Relaxed structures: Pm-3m SrZrO3(110) on F-43m GaSb(110)

1 cell of SrZrO3(110) on 1 of GaSb(110), with [001] along [1-10]; the film is strained by +4.4% and +4.4% in the plane and −2.9% along its normal. The learned potential PET-MAD placed the film on the substrate, for up to three pairs of terminations. DFT then relaxed up to 6 Å on each side of the interface, with the rest of the substrate held and the rest of the film rigid, and the same atoms of each slab alone.

The interface (11 Ga, 21 O, 11 Sb, 7 Sr and 7 Zr atoms), relaxed in r2SCAN+rVV10:
57
Lattice="4.3202 0 0 0 6.1097 0 0 0 56" pbc="T T F"
Sb 2.155 1.736 6.759
Ga 4.313 0.458 7.538
Ga 2.165 3.026 9.096
Sb 0.003 4.568 9.224
Sb 2.163 1.552 11.331
Ga 0.003 0.015 11.367
Ga 2.16 3.055 13.513
Sb 0 4.582 13.513
Ga 0 0 15.673
Sb 2.16 1.527 15.673
Ga 2.16 3.055 17.833
Sb 0 4.582 17.833
Ga 0 0 19.993
Sb 2.16 1.527 19.993
Ga 2.16 3.055 22.153
Sb 0 4.582 22.153
Ga 4.318 0.009 24.305
Sb 2.158 1.534 24.315
Sb 4.316 4.564 26.445
Ga 2.156 3.03 26.499
Ga 0.002 0.077 28.505
Sb 2.164 1.678 28.751
O 0.024 5.268 30.196
Sr 2.237 4.057 31.231
Zr 0.101 0.682 31.547
O 2.181 0.572 31.837
O 0.03 2.667 32.28
O 0.029 5.477 33.021
Zr 0.047 3.603 34.111
O 2.2 3.721 34.193
Sr 2.213 0.238 34.302
O 0.043 2.083 35.554
O 0.043 5.138 35.554
Zr 0.043 0.556 36.975
O 2.203 0.556 36.975
Sr 2.203 3.611 36.975
O 0.043 2.083 38.396
O 0.043 5.138 38.396
Sr 2.203 0.556 39.817
Zr 0.043 3.611 39.817
O 2.203 3.611 39.817
O 0.043 2.083 41.238
O 0.043 5.138 41.238
Zr 0.043 0.556 42.659
O 2.203 0.556 42.659
Sr 2.203 3.611 42.659
O 0.043 2.083 44.08
O 0.043 5.138 44.08
Sr 2.204 0.31 45.397
Zr 0.043 3.586 45.533
O 2.204 3.738 45.508
O 0.047 5.544 46.548
O 0.044 2.585 47.298
O 2.207 0.721 48.137
Zr 0.042 0.435 48.215
Sr 2.2 3.734 48.325
O 0.044 4.938 49.253

The strained slab of Pm-3m SrZrO3(110) alone (21 O, 7 Sr and 7 Zr atoms), relaxed in r2SCAN+rVV10:
35
Lattice="4.3202 0 0 0 6.1097 0 0 0 32" pbc="T T F"
O 0.047 5.232 6.53
Sr 2.205 4.124 7.471
Zr 0.046 0.609 7.737
O 2.207 0.664 7.914
O 0.047 2.721 8.46
O 0.047 5.547 9.304
Zr 0.046 3.612 10.301
O 2.207 3.75 10.368
Sr 2.207 0.291 10.508
O 0.047 2.094 11.764
O 0.047 5.149 11.764
Zr 0.047 0.566 13.185
O 2.207 0.566 13.185
Sr 2.207 3.621 13.185
O 0.047 2.094 14.605
O 0.047 5.149 14.605
Sr 2.207 0.566 16.026
Zr 0.047 3.621 16.026
O 2.207 3.621 16.026
O 0.047 2.094 17.447
O 0.047 5.149 17.447
Zr 0.047 0.566 18.868
O 2.207 0.566 18.868
Sr 2.207 3.621 18.868
O 0.047 2.094 20.289
O 0.047 5.149 20.289
Sr 2.208 0.32 21.606
Zr 0.047 3.597 21.742
O 2.208 3.749 21.717
O 0.051 5.555 22.758
O 0.048 2.596 23.507
O 2.211 0.732 24.346
Zr 0.046 0.446 24.424
Sr 2.204 3.745 24.534
O 0.048 4.948 25.462
